Relaxed structures: amorphous Sn37Zn37In26 oxide

A learned potential made each cell by melting and quenching, and DFT then relaxed it at 0 K.

A cell of the glass, with its volume free (In12O63Sn15Zn15), relaxed in r2SCAN+rVV10:
105
Lattice="10.9693 0 0 0 10.9693 0 0 0 10.9693" pbc="T T T"
O 6.303 3.724 0.148
Zn 7.692 2.431 0.157
In 1.294 7.941 0.197
O 5.818 9.315 0.227
O 9.296 3.415 0.282
In 0.274 2.274 0.411
In 7.351 7.709 0.4
O 3.285 8.53 0.496
O 5.045 0.899 0.665
O 7.669 0.578 0.846
In 9.529 10.37 0.763
O 1.961 1.182 1.146
O 8.94 6.309 1.319
O 0.379 4.032 1.536
O 0.443 9.539 1.455
Zn 5.612 4.728 1.615
In 2.098 5.218 1.596
O 5.95 6.795 1.631
O 3.737 3.922 1.831
O 0.724 6.988 2.042
O 8.52 8.948 1.993
O 10.354 0.942 2.144
Sn 9.434 4.438 2.113
In 4.563 8.427 2.142
In 6.144 0.954 2.394
Sn 1.364 0.036 2.644
O 7.523 4.136 2.608
Sn 9.776 7.534 2.737
O 3.258 6.666 2.889
O 5.738 10.028 3.058
O 2.699 9.526 3.258
Zn 6.667 6.644 3.433
O 5.191 2.356 3.653
Sn 3.359 3.19 3.681
O 1.818 4.567 3.726
Sn 1.775 7.787 3.669
O 7.63 1.601 3.783
O 9.902 3.115 3.813
O 10.045 5.668 3.757
O 2.587 1.374 3.878
O 5.579 5.122 3.862
Zn 7.45 9.425 3.899
Sn 9.59 1.147 4.061
O 8.162 7.546 4.148
O 5.127 7.875 4.217
O 10.916 8.295 4.233
Sn 6.743 3.441 4.371
O 0.408 0.182 4.48
O 8.977 10.318 4.725
Sn 0.222 4.254 4.82
Zn 4.761 9.847 4.765
Sn 4.198 6.196 4.94
O 3.759 4.245 5.421
O 2.483 7.182 5.472
O 7.71 4.822 5.6
O 6.501 9.93 5.734
In 8.922 6.546 5.779
Zn 10.502 9.478 5.825
In 1.928 0.715 5.871
O 0.979 2.81 5.915
O 3.657 10.316 6.217
Zn 7.875 0.078 6.288
O 9.01 1.684 6.285
O 6.44 2.773 6.342
O 10.134 4.885 6.428
O 5.247 6.831 6.63
O 1.198 9.766 6.822
Zn 4.58 3.242 6.87
O 10.341 7.626 6.894
Zn 2.708 8.568 6.852
Sn 8.425 3.507 6.984
Zn 6.223 8.612 7.017
O 3.123 1.994 7.247
O 7.701 7.341 7.534
O 9.212 10.072 7.605
Zn 4.268 0.304 7.795
O 0.628 1.096 7.795
Sn 1.36 2.977 7.922
O 1.696 4.938 7.869
Zn 0.164 6.018 7.851
Sn 6.196 5.975 8.154
O 4.662 4.631 8.418
In 9.559 1.043 8.466
O 9.923 3.202 8.45
O 7.48 4.459 8.544
O 3.23 7.706 8.516
Sn 9.377 8.253 8.61
O 5.638 9.824 8.575
In 1.132 10.376 8.881
Zn 3.033 5.746 9.029
O 5.019 1.509 9.155
O 7.652 1.374 9.272
O 9.81 6.343 9.265
Zn 5.725 3.28 9.409
O 3.122 10.517 9.448
O 0.239 8.666 9.54
Zn 9.221 4.63 9.745
O 5.858 7.076 9.762
Sn 4.402 8.669 9.805
O 1.821 2.722 9.894
Sn 6.352 0.099 10.197
O 8.449 9.055 10.202
O 10.574 0.537 10.262
In 3.357 1.424 10.596
O 2.104 6.056 10.684
